Relaxed crystal structures

MgBeSi2N4 (Pc), relaxed in HSE06:
{"group": "Pn", "cell": {"a": 6.109, "b": 5.142, "c": 4.798, "beta": 89.95}, "sites": [["Be", "2a", 0.625, 0.8449, 0], ["Mg", "2a", 0.8702, 0.3319, -0.0179], ["Si", "2a", 0.1194, 0.8346, -0.0043], ["Si", "2a", 0.3679, 0.3157, -0.004], ["N", "2a", 0.8571, 0.3506, 0.4179], ["N", "2a", 0.3743, 0.2863, 0.3587], ["N", "2a", 0.6469, 0.8538, 0.3634], ["N", "2a", 0.0922, 0.8437, 0.3573]]}

MgBe7Si8N16 (P1), relaxed in HSE06:
{"group": "P1", "cell": {"a": 10.03, "b": 5.818, "c": 4.697, "alpha": 90, "beta": 89.93, "gamma": 89.98}, "sites": [["Mg", "1a", 0.2931, 0.8727, -0.0043], ["Be", "1a", 0.7923, 0.876, -0.0006], ["Be", "1a", 0.0382, 0.6212, -0.0003], ["Be", "1a", 0.5477, 0.6245, 0.0009], ["Be", "1a", 0.4586, 0.373, 0.4995], ["Be", "1a", 0.9571, 0.3755, 0.5004], ["Be", "1a", 0.2057, 0.128, 0.5062], ["Be", "1a", 0.7099, 0.1268, 0.5008], ["Si", "1a", 0.0377, 0.1298, -0.0018], ["Si", "1a", 0.5475, 0.1283, -0.0003], ["Si", "1a", 0.464, 0.8733, 0.5044], ["Si", "1a", 0.9575, 0.8752, 0.4988], ["Si", "1a", 0.2897, 0.3716, -0.0007], ["Si", "1a", 0.7926, 0.3775, 0.0003], ["Si", "1a", 0.2054, 0.6171, 0.505], ["Si", "1a", 0.7089, 0.625, 0.5], ["N", "1a", 0.0377, 0.1218, 0.372], ["N", "1a", 0.5404, 0.1221, 0.3727], ["N", "1a", 0.4821, 0.8764, 0.8701], ["N", "1a", 0.9602, 0.88, 0.8728], ["N", "1a", 0.2895, 0.3763, 0.3722], ["N", "1a", 0.7895, 0.3795, 0.3737], ["N", "1a", 0.1995, 0.5981, 0.8706], ["N", "1a", 0.7129, 0.6216, 0.8736], ["N", "1a", 0.042, 0.6296, 0.3786], ["N", "1a", 0.5445, 0.6264, 0.3787], ["N", "1a", 0.456, 0.3683, 0.8799], ["N", "1a", 0.9542, 0.3734, 0.879], ["N", "1a", 0.2945, 0.8679, 0.4265], ["N", "1a", 0.7927, 0.8713, 0.3801], ["N", "1a", 0.1975, 0.1457, 0.8726], ["N", "1a", 0.7106, 0.1335, 0.8801]]}

BeSiN2 (P41212), relaxed in HSE06:
{"group": "P4_12_12", "cell": {"a": 4.907, "c": 5.716}, "sites": [["Si", "4a", 0.1706, 0.1706, 0], ["Be", "4a", 0.8217, 0.8217, 0], ["N", "8b", 0.3155, 0.3088, 0.7526]]}

BeSiN2 (P212121), relaxed in HSE06:
{"group": "P2_12_12_1", "cell": {"a": 5.705, "b": 4.956, "c": 4.868}, "sites": [["Si", "4a", 0.8691, 0.0857, 0.8313], ["Be", "4a", 0.1351, 0.9118, 0.1749], ["N", "4a", 0.1304, 0.9073, 0.8014], ["N", "4a", 0.863, 0.0907, 0.1913]]}

BeSiN2 (I-42d), relaxed in HSE06:
{"group": "I-42d", "cell": {"a": 6.94, "c": 5.705}, "sites": [["Si", "8d", 0.4221, 0.25, 0.125], ["Be", "8d", 0.073, 0.25, 0.125], ["N", "16e", 0.2546, 0.4379, 0.1254]]}
